Relaxed structures from a DFT study of Sb on Si's site in SiC (P63mc)

They can include metastable forms and reference structures, such as a clean host or a free molecule. Learned potentials proposed many of the starting structures, and made any amorphous part.

A periodic cell (C48SbSi47, charge +1), relaxed in r2SCAN:
96
Lattice="0 0 10.0772 9.2335 5.3309 0 0 10.6619 0" pbc="T T T"
Sb 0.002 0.001 0.006
Si 1.567 2.718 0.003
Si 3.078 5.331 0
Si 6.098 5.329 0.002
Si 1.57 7.948 0.002
Si 7.668 8.047 0.002
Si 3.136 10.66 0.003
Si 6.157 10.662 0
Si 7.664 13.279 0.003
C 1.538 2.665 1.888
C 4.617 2.665 1.883
C -0.001 5.33 1.884
C 3.077 5.331 1.884
C 6.155 5.33 1.888
C 1.538 7.998 1.888
C 4.615 7.996 1.884
C 7.694 7.995 1.888
C 3.077 10.662 1.888
C 6.155 10.661 1.884
C 7.694 13.328 1.888
C 9.232 5.331 2.07
Si 3.08 1.779 2.521
Si 1.538 4.449 2.519
Si 4.609 4.439 2.519
Si 3.08 7.104 2.519
Si 6.15 7.109 2.521
Si 4.621 9.77 2.519
Si 7.692 9.779 2.519
Si 6.149 12.434 2.519
Si 9.232 12.434 2.521
Si 7.66 4.423 2.568
Si 9.232 7.145 2.568
Si 1.57 9.754 2.568
C -0.001 1.789 4.445
C 3.077 1.777 4.412
C 1.538 4.447 4.408
C 4.612 4.44 4.407
C 7.685 4.437 4.444
C 0 7.109 4.412
C 3.082 7.106 4.408
C 6.156 7.107 4.413
C 1.549 9.768 4.445
C 4.62 9.771 4.408
C 7.694 9.778 4.408
C 6.151 12.437 4.407
Si 1.546 2.678 5.037
Si 4.617 2.665 5.035
Si 0 5.332 5.035
Si 3.078 5.331 5.032
Si 6.141 5.331 5.037
Si 1.546 7.985 5.038
Si 4.617 7.997 5.035
Si 7.687 8.009 5.038
Si 3.093 10.662 5.038
Si 6.156 10.662 5.032
Si 7.688 13.315 5.037
Si 0.001 0.001 5.05
C 1.545 2.68 6.917
C 4.619 2.667 6.923
C 0 5.329 6.923
C 3.078 5.331 6.918
C 6.141 5.329 6.917
C 1.548 7.985 6.917
C 4.616 7.997 6.923
C 7.689 8.01 6.917
C 3.094 10.661 6.918
C 6.157 10.662 6.918
C 7.686 13.316 6.917
C 0.001 0.001 6.958
Si 1.573 0.908 7.511
Si 0.001 3.555 7.55
Si 6.156 3.554 7.549
Si 7.663 6.238 7.511
Si 0.001 8.849 7.511
Si 3.08 8.885 7.55
Si 3.087 3.562 7.552
Si 1.542 6.21 7.552
Si 4.608 6.223 7.552
Si 6.149 8.892 7.552
Si 7.694 11.541 7.552
Si 4.628 11.554 7.552
C 1.686 0.974 9.397
C 0.001 3.547 9.448
C 3.099 3.572 9.447
C 6.163 3.558 9.448
C 1.545 6.194 9.447
C 4.594 6.23 9.447
C 7.552 6.302 9.397
C 0.001 8.72 9.397
C 3.072 8.89 9.448
C 6.136 8.902 9.447
C 7.693 11.527 9.447
C 4.644 11.56 9.447
Si 4.621 2.668 10.075
Si 0 5.326 10.076
Si 4.612 8 10.076

A periodic cell (C48SbSi47, charge +1), relaxed in r2SCAN:
96
Lattice="0 0 10.0772 9.2335 5.3309 0 0 10.6619 0" pbc="T T T"
C 1.686 2.75 1.826
C 7.548 8.079 1.826
C 9.231 15.824 1.826
C 3.099 5.347 1.882
C 6.161 5.334 1.889
C 1.541 7.967 1.882
C 4.591 8.007 1.882
C 3.069 10.665 1.889
C 6.131 10.678 1.883
C 9.232 10.653 1.889
C 4.641 13.337 1.882
C 7.691 13.3 1.882
Sb 0 1.777 2.521
Si 4.62 4.444 2.52
Si 1.567 4.492 2.521
Si 3.076 7.107 2.518
Si 6.096 7.108 2.521
Si 1.564 9.721 2.521
Si 4.607 9.776 2.521
Si 7.662 9.821 2.521
Si 3.134 12.439 2.521
Si 6.153 12.438 2.518
Si 9.231 12.43 2.52
Si 7.664 15.052 2.521
C 3.077 1.779 4.413
C 1.54 4.441 4.413
C 4.618 4.443 4.412
C 3.077 7.107 4.409
C 6.155 7.11 4.413
C 1.535 9.771 4.413
C 4.613 9.774 4.412
C 7.692 9.771 4.413
C 6.154 12.438 4.409
C 9.232 12.435 4.412
C 7.696 15.102 4.413
C -0.001 1.777 4.594
Si 4.623 2.668 5.039
Si 0 5.331 5.04
Si 3.084 5.335 5.039
Si 6.155 5.33 5.04
Si 1.54 7.988 5.039
Si 4.61 7.999 5.039
Si 3.078 10.661 5.04
Si 6.149 10.666 5.039
Si 7.694 13.319 5.039
Si 1.574 2.686 5.088
Si 7.66 8.016 5.087
Si 0 10.621 5.087
C 0 5.33 6.926
C 3.082 5.335 6.922
C 6.156 5.331 6.925
C 1.54 7.99 6.921
C 4.612 7.997 6.922
C 3.077 10.661 6.925
C 6.152 10.665 6.922
C 4.622 13.328 6.922
C 7.693 13.322 6.922
C 1.552 2.672 6.956
C 7.682 8.003 6.956
C 0 10.647 6.956
Si 0.001 3.56 7.561
Si 3.098 3.565 7.557
Si 1.542 6.216 7.555
Si 4.619 6.223 7.555
Si 7.69 6.216 7.561
Si 0.001 8.862 7.557
Si 3.074 8.884 7.555
Si 6.137 8.896 7.557
Si 1.545 11.547 7.561
Si 7.693 11.547 7.555
Si 4.616 11.554 7.555
Si 6.16 14.215 7.555
C 3.104 3.568 9.439
C 1.543 6.213 9.45
C 4.623 6.226 9.45
C 0.001 8.857 9.439
C 3.071 8.886 9.45
C 6.133 8.899 9.439
C 4.613 11.556 9.45
C 6.164 14.217 9.45
C 1.54 0.889 9.457
C 0.002 3.554 9.457
C 7.696 6.22 9.457
C 7.693 11.543 9.45
Si 1.569 2.682 10.023
Si 7.666 8.013 10.023
Si 0 10.629 10.023
Si 0 5.332 10.074
Si 3.087 5.338 10.07
Si 6.155 5.33 10.074
Si 1.541 7.985 10.071
Si 4.606 8.001 10.071
Si 3.079 10.661 10.074
Si 6.146 10.669 10.071
Si 4.628 13.331 10.071
Si 7.693 13.316 10.071

A periodic cell (C92SbSi91, charge +1), relaxed in r2SCAN:
184
Lattice="1.5389 7.9964 10.0772 10.7724 7.9964 0 -9.2335 10.6619 0" pbc="T T T"
Si 6.157 5.333 0.003
Si -4.617 7.997 0.002
Si -1.541 7.994 0.006
Si 1.539 7.994 0.005
Si 4.616 7.999 0.001
Si -3.078 10.659 0.005
Si -0.002 10.657 0.007
Si 3.074 10.659 0.003
Si -1.539 13.323 0.006
Si 1.54 13.322 0.004
Si 4.617 13.324 0.003
C 1.683 2.748 1.829
C 9.089 10.744 1.828
C 1.539 18.49 1.828
C 0 5.326 1.893
C 3.099 5.352 1.887
C -4.622 8 1.89
C -1.541 7.995 1.893
C 1.539 7.995 1.893
C 4.621 8.002 1.89
C 7.699 7.996 1.891
C -6.16 10.664 1.893
C -3.08 10.659 1.893
C -0.002 10.658 1.893
C 3.069 10.66 1.891
C 6.128 10.667 1.886
C -4.588 13.332 1.888
C -1.534 13.319 1.892
C 1.539 13.319 1.891
C 4.615 13.321 1.89
C 7.674 13.349 1.886
C -3.072 15.995 1.89
C -0.008 15.963 1.886
C 3.086 15.964 1.887
Si -1.572 4.495 2.522
Si 1.572 4.495 2.523
Si -3.086 7.121 2.523
Si -0.001 7.113 2.524
Si 3.085 7.121 2.522
Si 6.152 7.106 2.524
Si -4.614 9.771 2.524
Si -1.539 9.772 2.523
Si 1.535 9.773 2.522
Si 4.6 9.775 2.52
Si 7.631 9.773 2.522
Sb 10.773 9.772 2.523
Si -6.094 12.439 2.524
Si -3.062 12.434 2.523
Si 0.002 12.433 2.522
Si 3.076 12.435 2.521
Si 6.145 12.442 2.522
Si -4.605 15.109 2.523
Si -1.544 15.088 2.523
Si 1.539 15.088 2.523
Si 4.623 15.091 2.522
Si -0.029 17.713 2.523
Si 3.107 17.713 2.524
C 1.541 4.439 4.416
C -0.002 7.105 4.417
C 3.08 7.107 4.417
C -4.62 9.772 4.416
C -1.541 9.771 4.417
C 1.537 9.771 4.417
C 4.615 9.773 4.415
C 7.695 9.774 4.414
C -6.157 12.44 4.417
C -3.077 12.437 4.416
C -0.001 12.436 4.416
C 3.076 12.437 4.415
C 6.153 12.439 4.416
C 9.23 12.435 4.415
C -4.613 15.104 4.416
C -1.539 15.102 4.416
C 1.538 15.099 4.416
C 4.615 15.103 4.415
C 7.691 15.104 4.417
C -3.077 17.77 4.417
C 0.002 17.767 4.416
C 3.073 17.767 4.416
C 1.539 20.433 4.592
Si -0.002 5.333 5.041
Si -1.542 7.996 5.04
Si 1.539 7.995 5.038
Si 4.618 7.997 5.041
Si -3.08 10.66 5.038
Si -0.003 10.66 5.038
Si 3.075 10.662 5.038
Si 6.149 10.665 5.041
Si -4.609 13.33 5.044
Si -1.538 13.325 5.04
Si 1.537 13.322 5.041
Si 4.612 13.327 5.039
Si 7.685 13.331 5.044
Si -6.146 15.995 5.042
Si -3.075 15.993 5.042
Si 0 15.982 5.045
Si 3.075 15.982 5.045
Si 6.152 15.992 5.043
Si -1.542 18.655 5.045
Si 4.618 18.654 5.045
Si 9.199 10.679 5.092
Si 1.538 18.617 5.094
Si 3.111 21.341 5.093
C 1.539 7.992 6.928
C -3.082 10.66 6.923
C -0.003 10.661 6.929
C 3.079 10.661 6.928
C 6.158 10.662 6.926
C -4.614 13.326 6.929
C -1.54 13.328 6.925
C 1.538 13.324 6.93
C 4.617 13.329 6.925
C 7.693 13.328 6.931
C 10.77 13.322 6.925
C -6.151 15.989 6.926
C -3.077 15.994 6.929
C -0.001 15.989 6.932
C 3.076 15.989 6.932
C 6.154 15.994 6.929
C 9.233 15.992 6.928
C -4.616 18.659 6.929
C -1.54 18.657 6.93
C 4.615 18.656 6.93
C 1.537 18.645 6.958
C -0.009 21.326 6.957
C 3.088 21.326 6.957
Si -1.55 11.554 7.546
Si 4.623 11.555 7.547
Si -7.693 16.87 7.546
Si -0.002 8.882 7.551
Si 3.079 8.883 7.553
Si 1.538 11.549 7.553
Si 7.688 11.556 7.573
Si -3.077 14.217 7.559
Si -0.002 14.212 7.56
Si 3.077 14.212 7.56
Si 6.155 14.219 7.559
Si 9.233 14.216 7.558
Si -4.615 16.883 7.559
Si -1.539 16.879 7.562
Si 1.537 16.868 7.576
Si 4.615 16.878 7.562
Si 7.693 16.882 7.557
Si -3.078 19.547 7.56
Si -0.006 19.541 7.574
Si 3.081 19.54 7.573
Si 6.154 19.545 7.559
Si 1.539 22.213 7.571
Si 4.628 22.213 7.572
C -1.561 11.561 9.434
C 4.637 11.561 9.436
C 3.078 24.852 9.434
C 3.078 8.883 9.455
C 1.538 11.548 9.456
C -3.082 14.219 9.453
C -0.002 14.214 9.456
C 3.078 14.214 9.456
C 6.16 14.22 9.453
C 9.235 14.214 9.453
C -4.617 16.881 9.454
C -1.539 16.88 9.456
C 1.538 16.875 9.463
C 4.615 16.879 9.455
C 7.694 16.882 9.453
C 10.772 16.879 9.454
C -3.077 19.547 9.455
C -0.002 19.543 9.461
C 3.076 19.542 9.46
C 6.149 19.546 9.452
C -1.536 22.215 9.46
C 1.538 22.205 9.458
C 4.62 22.207 9.459
Si 1.539 7.96 10.022
Si -0.032 10.677 10.022
Si 3.107 10.678 10.023
Si -1.547 13.335 10.073
Si 1.538 13.331 10.075
Si 4.624 13.336 10.073
Si 9.228 15.989 10.073
Si -4.612 18.655 10.076
Si 7.682 18.658 10.072
Si -3.067 21.324 10.076
Si 1.535 23.978 10.074
Si 4.622 23.978 10.075

A periodic cell (C48SbSi47, charge +1), relaxed in HSE06:
96
Lattice="0 0 10.0772 9.2335 5.3309 0 0 10.6619 0" pbc="T T T"
C 1.67 2.74 1.833
C 7.563 8.07 1.832
C 9.232 15.842 1.832
C -0.001 5.321 1.89
C 3.097 5.346 1.884
C 6.162 5.334 1.89
C 1.542 7.97 1.884
C 4.592 8.006 1.883
C 3.07 10.666 1.89
C 6.134 10.677 1.883
C 4.641 13.336 1.884
C 7.691 13.302 1.884
Sb -0.001 1.776 2.519
Si 4.62 4.444 2.521
Si 1.568 4.487 2.52
Si 3.076 7.107 2.518
Si 6.099 7.11 2.52
Si 1.561 9.724 2.52
Si 4.609 9.776 2.52
Si 7.662 9.817 2.52
Si 3.132 12.442 2.52
Si 6.154 12.438 2.518
Si 9.232 12.431 2.52
Si 7.668 15.055 2.52
C 3.076 1.779 4.413
C 1.54 4.44 4.413
C 4.617 4.443 4.413
C -0.001 7.105 4.412
C 3.076 7.107 4.409
C 6.155 7.11 4.412
C 1.535 9.773 4.412
C 4.613 9.774 4.412
C 7.692 9.77 4.412
C 6.155 12.438 4.409
C 7.696 15.103 4.413
C 9.232 7.107 4.574
Si -0.001 5.331 5.04
Si 3.083 5.335 5.039
Si 6.154 5.33 5.04
Si 1.539 7.989 5.039
Si 4.609 7.999 5.038
Si 3.078 10.661 5.04
Si 6.149 10.666 5.038
Si 4.624 13.329 5.039
Si 7.694 13.32 5.039
Si 1.57 2.683 5.085
Si 7.662 8.014 5.085
Si 0 10.625 5.085
C 0 5.328 6.925
C 3.081 5.333 6.923
C 6.157 5.331 6.925
C 1.54 7.991 6.922
C 4.612 7.997 6.922
C 3.076 10.663 6.926
C 6.152 10.664 6.922
C 4.621 13.329 6.922
C 7.694 13.322 6.922
C 1.55 2.672 6.953
C 7.683 8.002 6.953
C 0 10.649 6.953
Si 0 3.559 7.563
Si 3.097 3.563 7.558
Si 1.542 6.216 7.554
Si 4.619 6.223 7.554
Si 7.69 6.216 7.563
Si 0.001 8.864 7.557
Si 3.075 8.885 7.554
Si 6.138 8.895 7.557
Si 1.544 11.548 7.563
Si 7.693 11.547 7.554
Si 4.616 11.554 7.554
Si 6.161 14.215 7.554
C 3.101 3.567 9.44
C 1.542 6.213 9.45
C 4.622 6.224 9.45
C 0.002 8.859 9.439
C 3.072 8.886 9.45
C 6.134 8.898 9.439
C 7.694 11.544 9.45
C 4.614 11.556 9.45
C 6.164 14.217 9.45
C 1.54 0.889 9.459
C 0.001 3.553 9.459
C 7.696 6.22 9.459
Si 1.568 2.682 10.027
Si 7.665 8.012 10.026
Si 0 10.629 10.026
Si 0 5.332 10.074
Si 3.085 5.337 10.072
Si 6.154 5.33 10.074
Si 1.541 7.986 10.071
Si 4.607 7.999 10.071
Si 3.08 10.661 10.074
Si 6.148 10.668 10.071
Si 4.627 13.331 10.071
Si 7.693 13.317 10.071

A periodic cell (C48SbSi47, net moment 1 μB), relaxed in HSE06:
96
Lattice="0 0 10.0772 9.2335 5.3309 0 0 10.6619 0" pbc="T T T"
C 1.669 2.735 1.826
C 7.559 8.073 1.827
C 0.003 10.501 1.829
C 3.096 5.341 1.879
C 6.165 5.331 1.885
C 1.544 7.963 1.88
C 4.592 8.003 1.879
C 3.069 10.661 1.885
C 6.133 10.674 1.879
C 9.232 10.65 1.884
C 4.64 13.332 1.878
C 7.69 13.297 1.879
Si 4.621 4.441 2.515
Si 1.563 4.481 2.515
Si 3.076 7.1 2.515
Si 6.098 7.106 2.518
Sb 9.229 7.099 2.515
Si 1.561 9.717 2.517
Si 4.607 9.772 2.517
Si 7.661 9.815 2.516
Si 3.128 12.436 2.517
Si 6.151 12.433 2.515
Si 9.231 12.427 2.516
Si 7.669 15.049 2.518
C 3.07 1.772 4.407
C 1.534 4.433 4.405
C 4.613 4.437 4.405
C 3.072 7.098 4.404
C 6.149 7.103 4.408
C 1.53 9.765 4.407
C 4.607 9.767 4.407
C 7.686 9.765 4.406
C 6.147 12.431 4.405
C 9.227 12.429 4.407
C 7.692 15.097 4.408
C 9.226 7.1 4.57
Si 3.079 5.326 5.036
Si 6.15 5.323 5.036
Si 1.535 7.983 5.034
Si 4.604 7.993 5.036
Si 3.072 10.654 5.036
Si 6.144 10.658 5.035
Si 9.228 10.655 5.035
Si 4.617 13.324 5.035
Si 7.689 13.313 5.035
Si 1.564 2.677 5.08
Si 7.656 8.01 5.083
Si 9.229 15.948 5.084
C 1.546 2.666 6.948
C 3.077 5.329 6.919
C 6.154 5.327 6.922
C 1.534 7.985 6.917
C 4.607 7.992 6.919
C 3.071 10.656 6.922
C 6.146 10.659 6.918
C 9.228 10.654 6.92
C 4.616 13.323 6.918
C 7.687 13.316 6.917
C 7.677 7.997 6.951
C 9.228 15.973 6.952
Si 3.093 3.56 7.549
Si 1.54 6.211 7.548
Si 4.617 6.219 7.549
Si 3.072 8.879 7.548
Si 7.69 11.543 7.548
Si 4.614 11.55 7.549
Si 6.159 14.211 7.549
Si 9.231 14.189 7.549
Si -0.001 3.554 7.554
Si 7.689 6.213 7.56
Si 6.135 8.891 7.55
Si 1.542 11.544 7.556
C 3.111 3.569 9.433
C 1.552 6.216 9.445
C 4.632 6.227 9.446
C 0.011 8.861 9.433
C 3.081 8.887 9.445
C 6.143 8.902 9.435
C 7.702 11.546 9.445
C 4.622 11.558 9.445
C 6.173 14.219 9.445
C 0.011 3.557 9.452
C 7.707 6.223 9.458
C 1.55 11.553 9.454
Si 1.575 2.683 10.021
Si 7.674 8.017 10.023
Si 0.01 10.628 10.024
Si 0.008 5.334 10.07
Si 3.093 5.338 10.068
Si 6.162 5.331 10.071
Si 1.548 7.987 10.068
Si 4.614 8.001 10.068
Si 3.086 10.661 10.071
Si 6.154 10.671 10.068
Si 4.634 13.332 10.067
Si 7.701 13.318 10.067

A periodic cell (C48SbSi47, charge +1), relaxed in DD-RSH-CAM:
96
Lattice="0 0 10.0772 9.2335 5.3309 0 0 10.6619 0" pbc="T T T"
C 1.675 2.743 1.831
C 7.558 8.073 1.83
C 9.232 15.836 1.83
C -0.001 5.322 1.89
C 3.097 5.347 1.884
C 6.161 5.334 1.89
C 1.542 7.969 1.884
C 4.592 8.006 1.883
C 3.07 10.666 1.89
C 6.134 10.678 1.883
C 4.641 13.336 1.884
C 7.691 13.302 1.884
Sb -0.001 1.776 2.519
Si 4.62 4.444 2.521
Si 1.567 4.487 2.521
Si 3.076 7.107 2.518
Si 6.099 7.11 2.52
Si 1.561 9.723 2.52
Si 4.609 9.776 2.52
Si 7.662 9.818 2.52
Si 3.132 12.442 2.52
Si 6.154 12.438 2.518
Si 9.232 12.431 2.52
Si 7.668 15.055 2.52
C 3.076 1.779 4.413
C 1.54 4.44 4.413
C 4.617 4.443 4.413
C -0.001 7.105 4.412
C 3.076 7.107 4.41
C 6.155 7.109 4.413
C 1.535 9.773 4.413
C 4.613 9.774 4.412
C 7.692 9.77 4.412
C 6.155 12.438 4.409
C 7.696 15.103 4.413
C 9.232 7.107 4.58
Si -0.001 5.332 5.039
Si 3.083 5.335 5.039
Si 6.154 5.33 5.04
Si 1.539 7.989 5.039
Si 4.609 7.999 5.038
Si 3.078 10.661 5.04
Si 6.149 10.666 5.038
Si 4.624 13.329 5.039
Si 7.694 13.319 5.039
Si 1.571 2.683 5.085
Si 7.662 8.014 5.085
Si 0 10.624 5.085
C 0 5.328 6.925
C 3.081 5.333 6.923
C 6.157 5.331 6.925
C 1.54 7.991 6.922
C 4.612 7.997 6.922
C 3.076 10.663 6.926
C 6.152 10.664 6.922
C 4.621 13.328 6.922
C 7.694 13.322 6.922
C 1.55 2.672 6.953
C 7.682 8.002 6.953
C 0 10.648 6.953
Si 0 3.559 7.563
Si 3.097 3.564 7.558
Si 1.542 6.216 7.554
Si 4.619 6.223 7.554
Si 7.69 6.216 7.562
Si 0.001 8.864 7.557
Si 3.075 8.885 7.554
Si 6.138 8.895 7.557
Si 1.544 11.548 7.563
Si 7.693 11.547 7.554
Si 4.616 11.554 7.554
Si 6.161 14.215 7.555
C 3.102 3.567 9.44
C 1.542 6.213 9.45
C 4.622 6.224 9.45
C 0.002 8.859 9.439
C 3.073 8.886 9.45
C 6.134 8.898 9.439
C 7.694 11.545 9.45
C 4.614 11.556 9.45
C 6.164 14.217 9.45
C 1.54 0.889 9.459
C 0.001 3.553 9.459
C 7.696 6.22 9.459
Si 1.568 2.682 10.026
Si 7.666 8.012 10.026
Si 0 10.629 10.025
Si 0 5.332 10.074
Si 3.085 5.337 10.071
Si 6.154 5.33 10.074
Si 1.541 7.986 10.071
Si 4.607 7.999 10.071
Si 3.08 10.661 10.074
Si 6.148 10.669 10.071
Si 4.627 13.331 10.071
Si 7.693 13.317 10.071

A periodic cell (C48SbSi47, net moment 1 μB), relaxed in DD-RSH-CAM:
96
Lattice="0 0 10.0772 9.2335 5.3309 0 0 10.6619 0" pbc="T T T"
C 1.674 2.738 1.824
C 7.556 8.074 1.825
C 0.002 10.497 1.826
C 3.096 5.341 1.879
C 6.165 5.331 1.885
C 1.544 7.964 1.879
C 4.592 8.002 1.879
C 3.069 10.661 1.884
C 6.133 10.674 1.879
C 9.231 10.65 1.883
C 4.641 13.331 1.878
C 7.689 13.296 1.878
Si 4.62 4.44 2.516
Si 1.563 4.481 2.516
Si 3.075 7.1 2.515
Si 6.097 7.106 2.519
Sb 9.23 7.1 2.517
Si 1.56 9.717 2.517
Si 4.606 9.772 2.518
Si 7.661 9.814 2.517
Si 3.129 12.436 2.518
Si 6.151 12.433 2.516
Si 9.23 12.427 2.517
Si 7.668 15.048 2.519
C 3.071 1.772 4.408
C 1.535 4.434 4.406
C 4.614 4.437 4.406
C 3.072 7.099 4.405
C 6.15 7.103 4.409
C 1.531 9.766 4.407
C 4.608 9.768 4.408
C 7.687 9.766 4.407
C 6.149 12.432 4.406
C 9.228 12.429 4.407
C 7.692 15.097 4.409
C 9.227 7.101 4.577
Si 3.08 5.327 5.037
Si 6.151 5.324 5.037
Si 1.536 7.984 5.035
Si 4.605 7.993 5.037
Si 3.073 10.655 5.037
Si 6.145 10.659 5.036
Si 9.229 10.656 5.035
Si 4.618 13.325 5.036
Si 7.689 13.314 5.035
Si 1.566 2.678 5.081
Si 7.657 8.011 5.083
Si 9.23 15.948 5.085
C 1.546 2.666 6.949
C 3.077 5.329 6.919
C 6.154 5.327 6.922
C 1.534 7.984 6.918
C 4.607 7.991 6.919
C 3.071 10.656 6.923
C 6.146 10.659 6.919
C 9.228 10.654 6.92
C 4.616 13.323 6.919
C 7.687 13.315 6.918
C 7.676 7.997 6.952
C 9.228 15.972 6.953
Si 3.094 3.56 7.548
Si 1.54 6.211 7.548
Si 4.617 6.219 7.548
Si 3.072 8.878 7.547
Si 6.135 8.891 7.549
Si 4.614 11.55 7.548
Si 7.69 11.543 7.547
Si 6.159 14.211 7.548
Si 9.231 14.188 7.548
Si -0.001 3.554 7.553
Si 7.689 6.213 7.559
Si 1.542 11.544 7.555
C 3.111 3.569 9.433
C 1.552 6.215 9.444
C 4.631 6.227 9.446
C 0.01 8.86 9.432
C 3.08 8.887 9.444
C 6.142 8.901 9.434
C 7.702 11.546 9.445
C 4.621 11.557 9.445
C 6.173 14.219 9.445
C 0.01 3.557 9.451
C 7.706 6.223 9.458
C 1.549 11.552 9.453
Si 1.574 2.683 10.019
Si 7.673 8.016 10.021
Si 0.009 10.628 10.023
Si 0.007 5.333 10.069
Si 3.092 5.338 10.067
Si 6.161 5.33 10.07
Si 1.547 7.986 10.067
Si 4.613 8.001 10.067
Si 3.086 10.66 10.07
Si 6.154 10.67 10.067
Si 4.634 13.331 10.066
Si 7.7 13.317 10.066
